Relaxed point defects in CdIr2Se4 (Fd-3m)

Each is one defect in a periodic cell, named by the atoms that it adds and removes. Nearby atoms may have rearranged, and its site needn't be the most stable one. Unless it was free, the lattice is the bulk crystal's, which may come from another functional.

Ir in place of one Se atom (Cd8Ir17Se31, charge -3), loosely relaxed in r2SCAN+rVV10:
56
Lattice="0 0 10.6823 0 -10.6823 0 10.6823 0 0" pbc="T T T"
Se 7.86 -10.473 0.142
Se 5.583 -8.157 0.11
Se 2.523 -5.109 0.082
Se 0.213 -2.825 0.137
Cd 6.669 -4.013 1.263
Cd 1.333 -9.322 1.431
Se 5.566 -10.463 2.43
Se 7.925 -8.179 2.433
Se 0.218 -5.123 2.421
Se 2.51 -2.771 2.417
Ir 8.038 -10.669 2.633
Ir 5.422 -8.001 2.598
Ir 2.676 -5.288 2.587
Ir 0.017 -2.651 2.627
Ir 2.93 -7.781 2.772
Se 5.163 -5.524 2.788
Se 8.201 -2.486 2.811
Se 10.496 -0.193 2.831
Cd 9.406 -6.658 3.967
Cd 4.014 -1.273 3.961
Se 5.163 -7.796 5.075
Se 2.869 -5.514 5.07
Se 10.523 -2.472 5.119
Se 8.206 -0.16 5.128
Ir 0.023 -10.659 5.302
Ir 2.702 -7.962 5.278
Ir 5.356 -5.314 5.299
Ir 8.028 -2.655 5.298
Se 2.517 -10.435 5.49
Se 0.242 -8.167 5.488
Se 7.838 -5.146 5.477
Se 5.538 -2.842 5.479
Cd 6.656 -9.281 6.636
Cd 1.396 -4.02 6.636
Se 0.218 -10.464 7.786
Se 5.483 -5.188 7.818
Se 7.834 -2.846 7.778
Se 2.538 -8.129 7.904
Ir 2.692 -10.637 7.974
Ir 0.036 -7.99 7.951
Ir 8.003 -5.317 7.954
Ir 5.364 -2.674 7.952
Se 8.217 -7.802 8.139
Se 10.512 -5.507 8.142
Se 2.879 -2.454 8.136
Se 5.178 -0.164 8.153
Cd 9.363 -1.317 9.304
Se 10.537 -7.811 10.438
Se 8.216 -5.505 10.443
Se 5.175 -2.462 10.439
Se 2.866 -0.149 10.468
Ir 5.38 -10.657 10.64
Ir 8.071 -7.993 10.636
Cd 3.018 -7.678 10.563
Ir 0.023 -5.303 10.627
Ir 2.694 -2.622 10.616

Ir in place of one Se atom (Cd8Ir17Se31, charge -2, atomic moments summing to 0.8 μB), loosely relaxed in r2SCAN+rVV10:
56
Lattice="0 0 10.6823 0 -10.6823 0 10.6823 0 0" pbc="T T T"
Se 7.864 -10.475 0.137
Se 5.59 -8.168 0.114
Se 2.52 -5.105 0.098
Se 0.209 -2.826 0.134
Cd 6.676 -4.007 1.264
Cd 1.353 -9.318 1.442
Se 5.567 -10.46 2.431
Se 7.928 -8.174 2.43
Se 0.22 -5.115 2.43
Se 2.513 -2.761 2.417
Ir 8.039 -10.663 2.628
Ir 5.414 -7.991 2.603
Ir 2.685 -5.278 2.602
Ir 0.023 -2.643 2.623
Ir 2.947 -7.743 2.781
Se 5.173 -5.509 2.8
Se 8.207 -2.479 2.809
Se 10.499 -0.185 2.831
Cd 9.401 -6.645 3.97
Cd 4.03 -1.277 3.966
Se 5.155 -7.805 5.078
Se 2.865 -5.513 5.081
Se 10.518 -2.475 5.112
Se 8.204 -0.161 5.12
Ir 0.016 -10.668 5.304
Ir 2.679 -7.983 5.271
Ir 5.353 -5.322 5.309
Ir 8.026 -2.655 5.296
Se 2.507 -10.451 5.484
Se 0.222 -8.178 5.49
Se 7.832 -5.143 5.479
Se 5.539 -2.85 5.482
Cd 6.659 -9.294 6.634
Cd 1.379 -4.016 6.638
Se 0.215 -10.465 7.785
Se 5.484 -5.188 7.825
Se 7.833 -2.852 7.776
Se 2.538 -8.141 7.903
Ir 2.691 -10.645 7.963
Ir 0.039 -7.99 7.959
Ir 8.002 -5.321 7.953
Ir 5.364 -2.673 7.952
Se 8.219 -7.804 8.132
Se 10.512 -5.506 8.147
Se 2.881 -2.457 8.131
Se 5.178 -0.165 8.15
Cd 9.363 -1.318 9.293
Se 10.529 -7.812 10.442
Se 8.216 -5.506 10.439
Se 5.175 -2.465 10.434
Cd 3.037 -7.658 10.539
Se 2.868 -0.157 10.455
Ir 5.38 -10.66 10.638
Ir 8.064 -7.99 10.626
Ir 0.023 -5.307 10.635
Ir 2.693 -2.626 10.611

Ir in place of one Cd atom (Cd7Ir17Se32, charge +1), loosely relaxed in r2SCAN+rVV10:
56
Lattice="0 0 10.6823 0 -10.6823 0 10.6823 0 0" pbc="T T T"
Ir 8.035 -8.021 0.044
Ir 0.016 -5.355 0.043
Se 7.839 -10.495 0.183
Se 5.523 -8.213 0.158
Se 2.489 -5.154 0.177
Se 0.203 -2.846 0.161
Ir 1.342 -9.359 1.319
Cd 6.678 -4.005 1.354
Se 5.523 -10.521 2.464
Se 7.777 -8.173 2.504
Se 0.161 -5.101 2.502
Se 2.512 -2.852 2.469
Ir 5.262 -8.061 2.619
Ir 2.619 -5.364 2.646
Ir 0.051 -2.591 2.621
Ir 8.035 -10.632 2.656
Se 2.705 -7.913 2.763
Se 5.105 -5.572 2.822
Se 8.243 -2.433 2.825
Se 10.57 -0.015 2.773
Cd 9.333 -6.663 4.016
Cd 4.023 -1.346 4.024
Se 5.106 -7.854 5.107
Se 2.825 -5.547 5.132
Se 10.528 -2.433 5.109
Se 8.213 -0.159 5.139
Ir 0.016 -10.633 5.321
Ir 2.62 -8.033 5.312
Ir 5.326 -5.365 5.31
Ir 8.037 -2.657 5.313
Se 2.489 -10.502 5.527
Se 7.825 -5.153 5.524
Se 5.547 -2.876 5.516
Se 0.162 -8.175 5.579
Cd 6.679 -9.324 6.673
Cd 1.319 -4.005 6.674
Se 0.203 -10.519 7.83
Se 2.512 -8.207 7.824
Se 5.547 -5.163 7.8
Se 7.834 -2.874 7.801
Ir 2.676 -10.678 8.019
Ir 8.037 -5.363 8.021
Ir 5.347 -2.677 8.003
Ir 0.051 -8.06 8.089
Se 8.243 -7.851 8.244
Se 10.527 -5.57 8.244
Se 2.861 -2.474 8.202
Se 5.155 -0.192 8.196
Cd 4.024 -6.654 9.332
Cd 9.324 -1.347 9.331
Se 8.213 -5.538 10.519
Se 5.156 -2.481 10.488
Se 2.78 -0.074 10.608
Se 10.57 -7.902 10.667
Ir 2.677 -2.662 10.68
Ir 5.343 -0.005 10.671

Ir in place of one Cd atom (Cd7Ir17Se32, charge +2, atomic moments summing to 0.8 μB), loosely relaxed in r2SCAN+rVV10:
56
Lattice="0 0 10.6823 0 -10.6823 0 10.6823 0 0" pbc="T T T"
Ir 5.32 -10.666 0.013
Ir 8.043 -8.032 0.038
Ir 0.024 -5.367 0.039
Ir 2.656 -2.646 0.016
Se 7.824 -10.503 0.174
Se 5.539 -8.199 0.163
Se 2.496 -5.147 0.172
Se 0.189 -2.864 0.164
Ir 1.327 -9.336 1.34
Cd 6.677 -4.003 1.344
Se 5.539 -10.513 2.48
Se 7.799 -8.18 2.498
Se 0.169 -5.125 2.498
Se 2.506 -2.865 2.481
Ir 8.044 -10.641 2.645
Ir 5.296 -8.051 2.625
Ir 2.63 -5.37 2.641
Ir 0.044 -2.624 2.625
Se 2.75 -7.917 2.762
Se 5.118 -5.564 2.829
Se 8.237 -2.444 2.83
Se 10.588 -0.071 2.763
Cd 9.317 -6.646 4.032
Cd 4.032 -1.356 4.031
Se 5.118 -7.851 5.113
Se 2.828 -5.547 5.13
Se 10.525 -2.444 5.114
Se 8.218 -0.159 5.133
Ir 0.024 -10.641 5.311
Ir 2.63 -8.036 5.309
Ir 5.324 -5.361 5.319
Ir 8.033 -2.653 5.32
Se 2.496 -10.505 5.53
Se 7.818 -5.145 5.531
Se 5.545 -2.874 5.527
Se 0.169 -8.181 5.552
Cd 6.677 -9.335 6.675
Cd 1.327 -4.003 6.675
Se 0.189 -10.513 7.814
Se 2.506 -8.197 7.813
Se 5.545 -5.148 7.806
Se 7.823 -2.873 7.806
Ir 2.656 -10.662 8.031
Ir 8.033 -5.36 8.023
Ir 5.336 -2.662 8.013
Ir 0.044 -8.051 8.052
Se 8.237 -7.85 8.234
Se 10.524 -5.563 8.235
Se 2.846 -2.463 8.216
Se 5.139 -0.174 8.214
Cd 4.032 -6.647 9.322
Cd 9.319 -1.356 9.322
Se 8.218 -5.544 10.518
Se 5.139 -2.465 10.502
Se 10.587 -7.915 10.605
Se 2.748 -0.066 10.612

Se in place of one Ir atom (Cd16Ir31Se65, charge +3), relaxed in r2SCAN+rVV10:
112
Lattice="10.6823 -10.6823 0 10.6823 0 10.6823 0 -10.6823 10.6823" pbc="T T T"
Se 7.831 -8.2 2.482
Se 2.483 -2.853 2.482
Ir 10.682 -13.349 2.669
Ir 8.017 -10.684 2.669
Ir 5.347 -8.009 2.681
Ir 2.674 -5.337 2.681
Se 10.498 -10.867 2.857
Se 5.159 -5.525 2.856
Cd 9.345 -6.685 4.001
Cd 3.997 -1.337 4
Se 10.496 -13.162 5.151
Se 8.203 -10.871 5.151
Se 5.16 -7.829 5.158
Se 2.854 -5.523 5.157
Ir 10.683 -10.682 5.341
Ir 2.681 -8.002 5.348
Ir 5.341 -5.341 5.341
Ir 8.002 -2.681 5.334
Se 13.162 -10.494 5.531
Se 10.869 -8.203 5.532
Se 7.829 -5.16 5.525
Se 5.523 -2.854 5.525
Cd 12.02 -14.68 6.681
Cd 6.686 -9.346 6.682
Se 7.84 -13.525 7.833
Se 10.867 -10.498 7.826
Se 2.489 -8.195 7.834
Se 13.165 -8.2 7.833
Se 5.524 -5.158 7.827
Se 7.822 -2.86 7.818
Ir 10.685 -18.691 8.015
Ir 2.674 -10.681 8.015
Ir 13.348 -10.682 8.013
Ir 10.683 -8.017 8.014
Ir 8.009 -5.346 8.002
Ir 5.335 -2.674 8.001
Se 10.498 -16.207 8.202
Se 13.535 -13.165 8.2
Se 5.158 -10.868 8.202
Se 15.828 -10.877 8.203
Se 8.2 -7.83 8.2
Se 10.488 -5.537 8.203
Cd 9.345 -1.337 9.343
Cd 9.367 -11.998 9.365
Cd 4.007 -6.676 9.351
Cd 14.635 -6.73 9.42
Se 10.498 -18.507 10.496
Se 8.203 -16.21 10.488
Se 5.154 -13.162 10.49
Se 15.826 -13.16 10.487
Se 2.858 -10.868 10.497
Se 13.538 -10.87 10.496
Se 10.495 -7.827 10.496
Se 8.206 -5.54 10.487
Ir 8.017 -18.692 10.682
Ir 10.683 -16.024 10.682
Ir 13.348 -13.355 10.683
Ir 2.671 -13.349 10.682
Ir 5.341 -10.683 10.682
Ir 16.024 -10.682 10.682
Ir 8.011 -8.016 10.683
Ir 10.683 -5.341 10.682
Se 13.162 -15.837 10.877
Se 10.868 -13.54 10.868
Se 7.825 -10.497 10.868
Se 18.509 -10.495 10.869
Se 5.529 -8.203 10.875
Se 16.222 -8.206 10.878
Se 13.159 -5.143 10.878
Se 10.87 -2.856 10.869
Cd 17.413 -14.634 11.945
Cd 11.998 -20.049 11.999
Cd 6.676 -14.689 12.014
Cd 12.02 -9.345 12.022
Se 10.868 -15.84 13.163
Se 13.161 -13.533 13.163
Se 5.525 -10.497 13.162
Se 16.219 -10.488 13.162
Se 7.832 -8.204 13.162
Se 10.877 -5.146 13.161
Ir 10.68 -13.357 13.349
Ir 8.009 -10.684 13.349
Ir 16.027 -18.69 13.364
Se 15.817 -16.23 13.397
Ir 13.357 -16.02 13.366
Se 13.525 -18.522 13.532
Se 8.194 -13.17 13.531
Se 18.883 -13.165 13.531
Se 10.494 -10.872 13.538
Se 13.543 -7.823 13.547
Cd 14.629 -11.946 14.627
Cd 9.421 -6.737 14.626
Se 15.824 -18.642 15.824
Se 13.406 -16.221 15.826
Se 10.487 -13.162 15.826
Se 8.203 -10.878 15.826
Ir 13.359 -18.687 16.03
Se 16.024 -16.024 16.023
Ir 18.688 -13.361 16.016
Ir 10.683 -10.682 16.024
Se 18.642 -15.826 16.221
Se 16.223 -13.405 16.224
Se 13.163 -10.487 16.221
Se 10.879 -8.203 16.221
Cd 17.419 -20.102 17.42
Cd 11.944 -14.628 17.421
Se 10.872 -10.493 18.509
Ir 18.691 -16.027 18.681
Se 16.231 -15.817 18.65
Ir 16.02 -13.357 18.683
Se 18.886 -18.514 18.884
Se 13.533 -13.161 18.885
